Relaxed structures: Cmcm ScSi(010) on F-43m InSb(110)

6 cells of ScSi(010) on 3 of InSb(110), with [100] along [1-1-2]; the film is strained by +2.9% and +0.3% in the plane and −0.2% along its normal. The learned potential PET-MAD placed the film on the substrate, for up to three pairs of terminations. DFT then relaxed up to 6 Å on each side of the interface, with the rest of the substrate held and the rest of the film rigid, and the same atoms of each slab alone.

The interface (30 In, 30 Sb, 36 Sc and 36 Si atoms), relaxed in r2SCAN+rVV10:
132
Lattice="4.6157 6.5275 0 -9.2313 6.5275 0 0 0 50.4" pbc="T T F"
Sb -4.616 5.098 7.268
Sb 0 5.098 7.268
Sb -4.616 11.625 7.268
In -2.311 3.734 8.085
In 2.305 3.734 8.085
In -2.311 10.262 8.085
In -4.609 6.472 9.769
In 0.006 6.472 9.769
In -4.609 13 9.769
Sb -6.917 8.11 9.863
Sb -2.302 8.11 9.863
Sb 2.314 8.11 9.863
In -2.308 3.264 12.138
In 2.308 3.264 12.138
Sb -4.616 4.896 12.138
Sb 0 4.896 12.138
In -2.308 9.791 12.138
Sb -4.616 11.423 12.138
In 0 0 14.445
Sb -2.308 1.632 14.445
In -4.616 6.527 14.445
In 0 6.527 14.445
Sb -6.924 8.159 14.445
Sb -2.308 8.159 14.445
In -2.308 3.264 16.753
In 2.308 3.264 16.753
Sb -4.616 4.896 16.753
Sb 0 4.896 16.753
In -2.308 9.791 16.753
Sb -4.616 11.423 16.753
In 0 0 19.061
Sb -2.308 1.632 19.061
In -4.616 6.527 19.061
In 0 6.527 19.061
Sb -6.924 8.159 19.061
Sb -2.308 8.159 19.061
In -2.308 3.264 21.369
In 2.308 3.264 21.369
Sb -4.616 4.896 21.369
Sb 0 4.896 21.369
In -2.308 9.791 21.369
Sb -4.616 11.423 21.369
In 0 0 23.677
Sb -2.308 1.632 23.677
In -4.616 6.527 23.677
In 0 6.527 23.677
Sb -6.924 8.159 23.677
Sb -2.308 8.159 23.677
In -2.199 9.913 25.865
Sb -4.64 11.341 25.865
In -2.196 3.297 25.974
Sb -4.499 4.962 25.963
Sb 0.104 4.96 26.11
In -6.889 9.656 26.08
In -4.278 6.47 28.346
Sb -7.111 7.94 28.318
Sb -2.376 8.727 28.357
In -4.7 12.656 28.376
In -1.15 5.935 28.503
Sb -2.49 2.044 28.855
Sc 0.45 2.624 30.643
Sc -2.802 4.862 30.736
Sc 2.693 6.004 30.722
Sc -0.396 8.21 30.68
Sc -3.464 10.278 30.694
Sc -5.794 7.071 30.818
Si 0.01 5.392 31.226
Si -6.138 9.812 31.335
Si -5.428 4.347 31.354
Si -8.447 6.463 31.372
Si -3.108 7.577 31.375
Si -2.287 2.171 31.465
Si -0.74 1.046 32.912
Si -3.881 3.255 32.912
Si 1.549 4.331 32.894
Si -6.932 5.407 32.945
Si -1.547 6.494 32.874
Si -4.616 8.695 32.911
Sc -1.127 3.805 33.422
Sc 1.13 7.03 33.424
Sc -4.239 5.97 33.496
Sc -7.297 8.153 33.474
Sc -1.936 9.208 33.478
Sc -4.998 11.392 33.484
Sc -0.765 1.063 35.666
Sc -3.842 3.239 35.666
Sc 1.543 4.327 35.666
Sc -6.919 5.415 35.666
Sc -1.534 6.503 35.666
Sc -4.611 8.679 35.666
Si -1.149 3.784 36.239
Si -4.226 5.96 36.239
Si 1.159 7.048 36.239
Si -7.303 8.136 36.239
Si -1.918 9.224 36.239
Si -4.995 11.4 36.239
Si 0.389 2.697 37.826
Si -2.689 4.873 37.826
Si 2.696 5.961 37.826
Si -5.766 7.049 37.826
Si -0.381 8.137 37.826
Si -3.458 10.312 37.826
Sc -2.304 2.152 38.397
Sc -5.381 4.327 38.397
Sc 0.004 5.415 38.397
Sc -8.458 6.503 38.397
Sc -3.073 7.591 38.397
Sc -6.151 9.767 38.397
Sc 0.386 2.697 40.558
Sc -2.691 4.873 40.558
Sc 2.694 5.961 40.558
Sc -5.768 7.048 40.558
Sc -0.383 8.136 40.558
Sc -3.46 10.312 40.558
Si -2.306 2.153 41.15
Si -5.383 4.329 41.15
Si 0.002 5.417 41.15
Si -8.461 6.505 41.15
Si -3.076 7.593 41.15
Si -6.153 9.769 41.15
Si -0.767 1.068 42.724
Si -3.844 3.244 42.724
Si 1.541 4.332 42.724
Si -6.921 5.42 42.724
Si -1.536 6.508 42.724
Si -4.613 8.684 42.724
Sc -1.153 3.788 43.167
Sc -4.23 5.964 43.167
Sc 1.155 7.052 43.167
Sc -7.307 8.14 43.167
Sc -1.922 9.228 43.167
Sc -4.999 11.403 43.167

The strained slab of Cmcm ScSi(010) alone (36 Sc and 36 Si atoms), relaxed in r2SCAN+rVV10:
72
Lattice="4.6157 6.5275 0 -9.2313 6.5275 0 0 0 25.6" pbc="T T F"
Sc 0.388 2.68 6.637
Sc -2.689 4.856 6.637
Sc 2.696 5.944 6.637
Sc -5.766 7.031 6.637
Sc -0.381 8.119 6.637
Sc -3.458 10.295 6.637
Si -2.304 2.136 7.028
Si -5.381 4.312 7.028
Si 0.004 5.4 7.028
Si -8.458 6.488 7.028
Si -3.073 7.575 7.028
Si -6.15 9.751 7.028
Si -0.766 1.048 8.675
Si -3.843 3.224 8.675
Si 1.542 4.312 8.675
Si -6.92 5.4 8.675
Si -1.535 6.487 8.675
Si -4.612 8.663 8.675
Sc -1.151 3.768 9.237
Sc -4.228 5.944 9.237
Sc 1.157 7.032 9.237
Sc -7.305 8.119 9.237
Sc -1.92 9.207 9.237
Sc -4.997 11.383 9.237
Sc -0.767 1.048 11.435
Sc -3.844 3.224 11.435
Sc 1.541 4.312 11.435
Sc -6.922 5.4 11.435
Sc -1.537 6.488 11.435
Sc -4.614 8.664 11.435
Si -1.151 3.769 12.008
Si -4.228 5.945 12.008
Si 1.157 7.033 12.008
Si -7.306 8.12 12.008
Si -1.921 9.208 12.008
Si -4.998 11.384 12.008
Si 0.386 2.682 13.595
Si -2.691 4.857 13.595
Si 2.694 5.945 13.595
Si -5.768 7.033 13.595
Si -0.383 8.121 13.595
Si -3.46 10.297 13.595
Sc -2.307 2.136 14.166
Sc -5.384 4.312 14.166
Sc 0.001 5.4 14.166
Sc -8.461 6.488 14.166
Sc -3.076 7.576 14.166
Sc -6.153 9.752 14.166
Sc 0.384 2.681 16.327
Sc -2.693 4.857 16.327
Sc 2.691 5.945 16.327
Sc -5.771 7.033 16.327
Sc -0.386 8.121 16.327
Sc -3.463 10.297 16.327
Si -2.309 2.138 16.919
Si -5.386 4.314 16.919
Si -0.001 5.402 16.919
Si -8.463 6.489 16.919
Si -3.078 7.577 16.919
Si -6.155 9.753 16.919
Si -0.769 1.053 18.493
Si -3.846 3.228 18.493
Si 1.538 4.316 18.493
Si -6.923 5.404 18.493
Si -1.539 6.492 18.493
Si -4.616 8.668 18.493
Sc -1.155 3.773 18.936
Sc -4.232 5.948 18.936
Sc 1.152 7.036 18.936
Sc -7.31 8.124 18.936
Sc -1.925 9.212 18.936
Sc -5.002 11.388 18.936
